Relaxed surfaces of Zr2Y3Sn3 (P63/mcm)

Miller indices refer to the conventional cell with roughly a = 8.8 Å, c = 6.2 Å. A slab's termination, or an adsorbate's site, needn't be the most stable one. Unless it was free, the lattice is the bulk crystal's, which may come from another functional.

A (10-10) slab (12 Sn, 12 Y and 8 Zr atoms), relaxed in r2SCAN with the first 12 atoms held:
32
Lattice="6.1245 0 0 0 8.8341 0 0 0 28.7442" pbc="T T F"
Y 4.593 3.345 11.587
Y 1.531 5.489 11.587
Sn 4.593 0.889 13.444
Y 1.531 2.273 13.444
Y 4.593 6.561 13.444
Sn 1.531 7.945 13.444
Y 4.593 3.345 15.301
Y 1.531 5.489 15.301
Zr 0 0 15.994
Zr 3.062 0 15.994
Sn 1.531 2.653 16.499
Sn 4.593 6.181 16.499
Y 1.531 1.265 7.8
Y 4.593 7.57 7.8
Zr 0 4.417 8.521
Zr 3.062 4.417 8.521
Sn 4.593 1.74 8.58
Sn 1.531 7.094 8.58
Sn 1.531 2.657 10.481
Sn 4.593 6.177 10.481
Zr 0 0 10.804
Zr 3.062 0 10.804
Sn 4.593 1.745 18.089
Sn 1.531 7.089 18.089
Zr 0 4.417 18.569
Zr 3.062 4.417 18.569
Y 1.531 1.096 19.163
Y 4.593 7.738 19.163
Sn 1.531 3.382 21.046
Sn 4.593 5.452 21.046
Y 4.593 2.419 21.115
Y 1.531 6.415 21.115

A (10-10) slab (12 Sn, 12 Y and 8 Zr atoms), relaxed in r2SCAN:
32
Lattice="6.1245 0 0 0 8.8341 0 0 0 30.6011" pbc="T T F"
Sn 4.593 5.108 7.814
Y 1.531 5.688 7.769
Y 1.531 1.392 9.534
Y 4.593 7.633 9.582
Zr 3.079 4.413 10.32
Zr 6.108 4.413 10.32
Sn 1.531 7.206 10.47
Sn 4.593 1.713 10.571
Sn 1.531 2.652 12.316
Sn 4.593 6.197 12.307
Zr 0.004 0.012 12.695
Zr 3.058 0.012 12.695
Y 4.593 3.314 13.438
Y 1.531 5.548 13.392
Sn 4.593 0.868 15.309
Y 1.531 2.268 15.3
Y 4.593 6.566 15.301
Sn 1.531 7.966 15.292
Y 4.593 3.286 17.209
Y 1.531 5.521 17.163
Zr 3.066 8.823 17.906
Zr 6.12 8.823 17.906
Sn 1.531 2.637 18.294
Sn 4.593 6.182 18.285
Sn 1.531 7.121 20.03
Sn 4.593 1.628 20.131
Zr 0.017 4.421 20.281
Zr 3.046 4.421 20.281
Y 1.531 1.201 21.019
Y 4.593 7.442 21.067
Y 4.593 3.146 22.832
Sn 1.531 3.726 22.787

A (0001) slab (12 Sn, 12 Y and 8 Zr atoms), relaxed in r2SCAN:
32
Lattice="8.8341 0 0 -4.417 7.6505 0 0 0 27.549" pbc="T T F"
Zr 4.417 2.55 8.039
Sn 5.354 0.003 9.107
Sn 1.743 3.012 9.107
Sn 6.154 4.635 9.107
Y -1.118 1.974 9.298
Y 3.267 5.695 9.298
Y -2.149 7.632 9.298
Zr 0 5.1 10.62
Zr 4.417 2.55 10.781
Y 6.653 0.001 12.238
Y 1.091 1.888 12.238
Y -3.327 5.761 12.238
Sn -1.731 3.051 12.262
Sn 2.64 4.626 12.262
Sn -0.91 7.624 12.262
Zr 4.417 2.55 13.75
Zr 0 5.1 13.799
Y 2.181 -0.001 15.311
Sn 5.327 0.026 15.287
Y -1.09 1.889 15.311
Sn 1.777 3.024 15.287
Sn 6.148 4.6 15.287
Y 3.326 5.762 15.311
Zr 0 5.1 16.768
Zr 4.417 2.55 16.928
Y 6.566 0.019 18.251
Y 1.15 1.955 18.251
Y 5.535 5.677 18.251
Sn -1.737 3.016 18.442
Sn 2.674 4.638 18.442
Sn -0.937 7.647 18.442
Zr 0 5.1 19.51

A (11-22) slab (30 Sn, 30 Y and 20 Zr atoms), relaxed in r2SCAN:
80
Lattice="10.7494 0 0 0 15.3011 0 0 0 26.8705" pbc="T T F"
Sn 7.641 0 7.743
Y 1.837 1.938 7.937
Y 1.837 13.363 7.937
Sn 6.414 4.623 8.087
Sn 6.414 10.679 8.087
Y 6.217 7.651 8.432
Zr 8.726 2.677 8.499
Sn 0.425 4.582 8.496
Y 0.718 7.651 8.526
Sn 0.425 10.719 8.496
Zr 8.726 12.624 8.499
Zr 3.503 4.995 8.555
Zr 3.503 10.307 8.555
Sn 10.448 0 9.05
Y 5.351 1.866 9.049
Y 5.351 13.435 9.049
Sn 3.56 7.651 10.023
Y 8.813 5.731 10.182
Y 8.813 9.57 10.182
Sn 2.968 3.01 10.722
Sn 2.968 12.291 10.722
Y 2.618 0 10.896
Zr 10.648 2.534 10.871
Zr 10.648 12.767 10.871
Y 7.892 0 10.97
Zr 5.225 5.13 10.984
Zr 5.225 10.171 10.984
Sn 7.551 3.053 11.23
Sn 7.551 12.248 11.23
Y 1.615 5.756 11.526
Y 1.615 9.545 11.526
Sn 6.877 7.651 11.645
Sn 0.011 0 12.671
Y 5.215 1.854 12.816
Y 5.215 13.447 12.816
Sn 10.036 4.589 13.135
Sn 10.036 10.712 13.135
Zr 1.604 2.541 13.435
Zr 6.979 5.124 13.435
Y 9.717 7.651 13.397
Zr 6.979 10.177 13.435
Zr 1.604 12.76 13.435
Y 4.24 7.651 13.474
Sn 3.922 4.589 13.735
Sn 3.922 10.712 13.735
Y 8.743 1.854 14.055
Y 8.743 13.447 14.055
Sn 3.197 0 14.199
Sn 7.08 7.651 15.225
Y 1.593 5.756 15.344
Y 1.593 9.545 15.344
Sn 6.406 3.053 15.641
Sn 6.406 12.248 15.641
Y 6.066 0 15.901
Zr 8.733 5.13 15.887
Zr 8.733 10.171 15.887
Y 0.59 0 15.974
Zr 3.31 2.534 16
Zr 3.31 12.767 16
Sn 0.241 3.01 16.149
Sn 0.241 12.291 16.149
Y 5.145 5.731 16.689
Y 5.145 9.57 16.689
Sn 10.397 7.651 16.848
Sn 3.51 0 17.821
Y 8.607 1.866 17.822
Y 8.607 13.435 17.822
Zr 10.455 4.995 18.315
Y 2.49 7.651 18.345
Zr 10.455 10.307 18.315
Zr 5.231 2.677 18.372
Sn 2.783 4.582 18.375
Y 7.741 7.651 18.439
Sn 2.783 10.719 18.375
Zr 5.231 12.624 18.372
Sn 7.544 4.623 18.784
Sn 7.544 10.679 18.784
Y 1.372 1.938 18.933
Y 1.372 13.363 18.933
Sn 6.317 0 19.128

A (11-20) slab (18 Sn, 18 Y and 12 Zr atoms), relaxed in r2SCAN with the first 19 atoms held:
48
Lattice="6.1245 0 0 0 15.3011 0 0 0 28.3676" pbc="T T F"
Sn 1.531 7.651 11.884
Y 4.593 1.857 12.067
Y 4.593 13.444 12.067
Sn 1.531 3.056 12.759
Sn 1.531 12.245 12.759
Y 1.531 0 13.139
Y 4.593 7.651 13.268
Sn 4.593 4.595 13.648
Sn 4.593 10.706 13.648
Y 1.531 5.794 14.34
Y 1.531 9.507 14.34
Sn 4.593 0 14.523
Zr 0 2.55 15.412
Zr 3.062 2.55 15.412
Zr 0 12.751 15.412
Zr 3.062 12.751 15.412
Sn 1.531 0 16.301
Y 4.593 5.794 16.484
Y 4.593 9.507 16.484
Y 4.593 5.575 7.742
Y 4.593 9.726 7.742
Sn 1.531 4.712 8.366
Sn 1.531 10.589 8.366
Y 1.531 7.651 8.78
Y 4.593 0 8.937
Sn 4.593 3.022 9.304
Sn 4.593 12.279 9.304
Y 1.531 1.89 9.84
Y 1.531 13.411 9.84
Sn 4.593 7.651 10.01
Zr 3.066 5.113 10.981
Zr 6.121 5.113 10.981
Zr 3.066 10.188 10.981
Zr 6.121 10.188 10.981
Sn 1.531 4.623 17.066
Sn 1.531 10.678 17.066
Y 1.531 7.651 17.49
Y 4.593 0 17.561
Sn 4.593 2.988 18.229
Sn 4.593 12.313 18.229
Y 1.531 2.043 18.726
Y 1.531 13.258 18.726
Sn 4.593 7.651 18.987
Zr 0.1 5.187 19.628
Zr 2.962 5.187 19.628
Zr 0.1 10.114 19.628
Zr 2.962 10.114 19.628
Sn 1.531 7.651 20.672

A (10-10) slab (24 Sn, 24 Y and 16 Zr atoms), relaxed in r2SCAN:
64
Lattice="6.1245 0 0 0 17.6681 0 0 0 30.6011" pbc="T T F"
Y 4.593 11.462 7.572
Sn 1.531 12.065 7.644
Sn 4.593 14.438 7.644
Y 1.531 15.041 7.572
Y 1.531 1.285 9.607
Y 4.593 7.549 9.607
Y 1.531 9.922 9.666
Y 4.593 16.58 9.666
Zr 0 13.251 10.16
Zr 3.062 13.251 10.16
Zr 0 4.417 10.385
Zr 3.062 4.417 10.385
Sn 4.593 1.803 10.535
Sn 1.531 7.031 10.535
Sn 4.593 10.499 10.527
Sn 1.531 16.003 10.527
Sn 1.531 2.661 12.338
Sn 4.593 6.173 12.338
Sn 1.531 11.516 12.274
Sn 4.593 14.986 12.274
Zr 0.008 0.005 12.689
Zr 3.054 0.005 12.689
Zr 3.07 8.829 12.689
Zr 6.117 8.829 12.689
Y 4.593 3.313 13.449
Y 1.531 5.521 13.449
Y 4.593 12.123 13.376
Y 1.531 14.379 13.376
Sn 4.593 0.848 15.301
Y 1.531 2.226 15.301
Y 4.593 6.608 15.301
Sn 1.531 7.986 15.301
Sn 4.593 9.728 15.301
Y 1.531 11.139 15.301
Y 4.593 15.363 15.301
Sn 1.531 16.774 15.301
Y 4.593 3.313 17.153
Y 1.531 5.521 17.153
Y 4.593 12.123 17.225
Y 1.531 14.379 17.225
Zr 0.008 0.005 17.912
Zr 3.054 0.005 17.912
Zr 3.07 8.829 17.912
Zr 6.117 8.829 17.912
Sn 1.531 2.661 18.263
Sn 4.593 6.173 18.263
Sn 1.531 11.516 18.327
Sn 4.593 14.986 18.327
Sn 4.593 1.803 20.066
Sn 1.531 7.031 20.066
Sn 4.593 10.499 20.074
Sn 1.531 16.003 20.074
Zr 0 4.417 20.216
Zr 3.062 4.417 20.216
Zr 0 13.251 20.441
Zr 3.062 13.251 20.441
Y 1.531 9.922 20.935
Y 4.593 16.58 20.935
Y 1.531 1.285 20.994
Y 4.593 7.549 20.994
Y 4.593 11.462 23.029
Sn 1.531 12.065 22.957
Sn 4.593 14.438 22.957
Y 1.531 15.041 23.029
